Relaxed structures from a DFT study of the aqueous equilibrium [Zn(H3SiO4)(H2O)5]⁺ + H3SiO4⁻ ⇌ [Zn(H3SiO4)2(H2O)3] + 2 H2O; ligand, in any protonation state: silicate

They can include metastable forms and fragments. Learned potentials proposed many of the starting structures.

A dissolved species (12 H, 11 O, 2 Si and 1 Zn atoms, singlet), relaxed in B3LYP-D4 in a continuum of water:
26
pbc="F F F"
Zn 0.612 -1.009 -0.312
O 1.027 -0.158 1.378
Si 0.627 1.297 1.883
O -0.96 1.545 2.232
O 0.955 2.449 0.711
O 1.369 1.707 3.298
O -0.441 -0.134 -1.687
Si -1.549 0.984 -1.43
O -2.629 1.149 -2.667
O -0.994 2.525 -1.279
O -2.354 0.638 -0.005
O 1.142 -3.01 -0.489
O -1.328 -1.875 0.633
O 2.53 -0.529 -1.235
H 2.624 -0.807 -2.161
H 1.707 -3.227 -1.249
H -0.288 2.636 -0.603
H -1.708 -2.67 0.224
H 1.804 2.368 0.251
H -2.245 -0.296 0.276
H -1.582 1.315 1.506
H 2.277 1.396 3.43
H -1.232 -2.09 1.575
H -3.067 0.345 -2.985
H 0.403 -3.639 -0.516
H 3.298 -0.908 -0.778

A dissolved species (14 H, 12 O, 2 Si and 1 Zn atoms, singlet), relaxed in B3LYP-D4 in a continuum of water:
29
pbc="F F F"
Zn 0.123 -1.021 -0.287
O 0.346 -0.292 1.552
Si 0.664 1.188 2.03
O -0.641 2.09 2.475
O 1.418 2.033 0.796
O 1.594 1.286 3.396
O -0.98 0.225 -1.367
Si -1.601 1.653 -1.077
O -2.617 2.183 -2.272
O -0.55 2.914 -0.96
O -2.421 1.68 0.388
O 0.195 -2.312 -2.081
O 1.558 -2.602 0.384
O -1.561 -2.288 0.349
O 2.023 0.021 -1.029
H 1.973 0.273 -1.965
H 1.226 -3.51 0.299
H -0.144 -1.805 -2.837
H 0.201 2.761 -0.344
H -1.512 -2.502 1.295
H 1.826 1.44 0.128
H -2.916 0.879 0.615
H -1.382 2.035 1.83
H 1.091 -2.581 -2.34
H 2.443 0.821 3.38
H -1.602 -3.147 -0.101
H -3.226 1.534 -2.652
H 1.637 -2.45 1.34
H 2.834 -0.506 -0.944

A dissolved species (10 H, 10 O, 2 Si and 1 Zn atoms, singlet), relaxed in B3LYP-D4 in a continuum of water:
23
pbc="F F F"
Zn 0.13 -0.344 0.578
O 0.152 0.51 2.254
Si -0.164 2.015 2.656
O -0.858 2.028 4.152
O -1.175 2.654 1.508
O 1.154 3.004 2.81
O -0.898 -2.607 -1.872
Si 0.73 -2.464 -1.552
O 0.901 -1.996 -0.046
O 1.502 -3.889 -1.809
O 1.343 -1.274 -2.541
O -1.825 -0.653 -0.125
O 0.885 0.928 -0.915
H 1.085 0.36 -1.696
H -1.765 -1.322 -0.846
H 1.214 -1.324 -3.501
H -0.994 2.884 4.583
H 1.665 3.195 2.01
H 1.474 -4.296 -2.688
H -2.259 0.126 -0.509
H -1.374 3.6 1.554
H -1.202 -2.758 -2.779
H 0.28 1.621 -1.224

A dissolved species (12 H, 11 O, 2 Si and 1 Zn atoms, singlet), relaxed in B3LYP-D4 in a continuum of water:
26
pbc="F F F"
Zn -0.637 0.57 0.839
O -0.212 0.686 -1.101
Si -0.388 -0.506 -2.146
O -1.882 -1.175 -1.834
O -0.332 -0.063 -3.736
O 0.788 -1.647 -2.037
O 1.198 0.629 1.616
Si 2.452 0.405 0.661
O 3.91 0.662 1.393
O 2.397 1.339 -0.699
O 2.547 -1.157 0.069
O -0.86 -1.418 1.572
O -1.283 2.271 1.86
O -2.744 0.342 0.283
H -2.703 -0.285 -0.476
H -0.787 2.484 2.668
H 1.427 -1.545 -1.293
H 1.473 1.306 -1.055
H -0.289 -1.612 2.332
H -1.043 0.508 -4.063
H 3.992 1.448 1.952
H 2.484 -1.874 0.719
H -2.225 -1.882 -2.399
H -2.223 2.309 2.102
H -3.308 -0.082 0.949
H -1.751 -1.71 1.824

A dissolved species with 12 outer waters (38 H, 24 O, 2 Si and 1 Zn atoms, singlet), relaxed in B3LYP-D4 in a continuum of water:
65
pbc="F F F"
Zn 0.58 -0.388 0.013
O 0.775 0.172 1.903
Si 0.787 1.711 2.373
O -0.697 2.333 2.675
O 1.51 2.636 1.204
O 1.539 1.926 3.827
O -0.52 0.654 -1.204
Si -1.322 2.012 -0.95
O -2.285 2.384 -2.241
O -0.395 3.356 -0.768
O -2.232 1.902 0.437
O -0.068 -1 -3.308
O 1.885 -1.998 -0.277
O -1.011 -1.874 0.189
O 2.308 0.925 -0.712
H 2.075 1.381 -1.558
H 1.412 -2.738 -0.721
H -0.282 -0.329 -2.609
H 0.318 3.283 -0.099
H -1.186 -2.375 1.027
H 2.022 2.111 0.541
H -2.733 1.048 0.507
H -1.352 2.214 1.945
H 0.868 -0.818 -3.556
H 2.475 1.695 3.906
H -0.835 -2.546 -0.51
H -3.012 1.724 -2.387
H 2.15 -2.268 0.64
H 3.114 0.406 -0.917
O 4.049 -1.036 -1.639
H 3.399 -1.584 -1.142
H 4.924 -1.408 -1.454
O -1.791 -3.028 2.503
H -1.537 -3.929 2.753
H -1.31 -2.416 3.127
O -0.525 -1.153 3.901
H -0.05 -0.704 3.154
H 0.175 -1.458 4.497
O 1.888 2.148 -3.146
H 1.005 2.293 -3.576
H 2.4 2.954 -3.31
O 2.47 -1.957 2.353
H 1.967 -1.107 2.344
H 3.395 -1.706 2.492
O 2.596 -0.401 -3.97
H 3.176 -0.705 -3.24
H 2.451 0.551 -3.77
O -0.529 2.427 -4.387
H -0.657 1.601 -4.877
H -1.234 2.418 -3.696
O -4.38 -2.08 2.222
H -3.51 -2.521 2.371
H -4.98 -2.792 1.953
O 0.068 -3.279 -1.875
H 0.001 -2.506 -2.504
H -0.15 -4.077 -2.378
O 0.6 3.593 5.864
H 1.333 3.686 6.491
H 0.952 3.006 5.159
O -4.194 0.442 -2.287
H -3.998 -0.01 -1.43
H -4.054 -0.233 -2.968
O -3.399 -0.525 0.162
H -2.553 -1.025 0.066
H -3.886 -1.018 0.865

A dissolved species with 12 outer waters (36 H, 23 O, 2 Si and 1 Zn atoms, singlet), relaxed in B3LYP-D4 in a continuum of water:
62
pbc="F F F"
Zn -0.805 0.116 0.374
O -0.123 0.62 -1.441
Si -0.164 -0.347 -2.727
O -1.717 -0.848 -2.959
O 0.39 0.418 -4.066
O 0.781 -1.685 -2.506
O 0.998 -0.14 1.248
Si 2.371 -0.04 0.43
O 3.667 0.17 1.426
O 2.353 1.21 -0.656
O 2.663 -1.393 -0.484
O -1.413 -1.805 0.921
O -1.462 1.599 1.619
O -2.853 0.172 -0.638
H -2.645 -0.207 -1.524
H -0.714 2.146 1.984
H 1.53 -1.589 -1.866
H 1.476 1.176 -1.125
H -0.905 -2.116 1.711
H 0.047 1.335 -4.229
H 3.492 0.787 2.188
H 2.639 -2.243 0.031
H -1.963 -1.811 -3.021
H -2.063 2.216 1.14
H -3.468 -0.455 -0.2
H -2.38 -1.903 1.089
O 2.654 -3.517 1.232
H 1.908 -3.237 1.808
H 3.454 -3.181 1.699
O 0.651 3.039 2.505
H 0.953 3.402 1.622
H 0.405 3.812 3.036
O -0.547 2.966 -4.343
H -1.428 2.994 -4.746
H -0.691 3.18 -3.387
O 1.471 3.776 0.068
H 1.956 2.947 -0.136
H 0.673 3.711 -0.509
O -0.525 -3.675 -1.002
H 0.028 -3.073 -1.546
H -0.866 -3.083 -0.297
O -2.395 -3.447 -2.97
H -3.302 -3.569 -2.651
H -1.811 -3.671 -2.2
O 0.564 -2.294 2.661
H 0.817 -1.415 2.237
H 0.574 -2.153 3.619
O -0.691 3.231 -1.615
H -1.571 3.312 -1.19
H -0.493 2.256 -1.554
O 3.017 1.888 3.406
H 2.155 2.292 3.142
H 2.83 1.417 4.232
O -4.138 -1.742 0.937
H -4.631 -2.499 0.583
H -4.636 -1.454 1.719
O 4.833 -2.177 2.34
H 4.862 -2.152 3.308
H 4.472 -1.298 2.073
O -3.089 2.854 -0.203
H -3.236 1.921 -0.488
H -3.964 3.258 -0.109
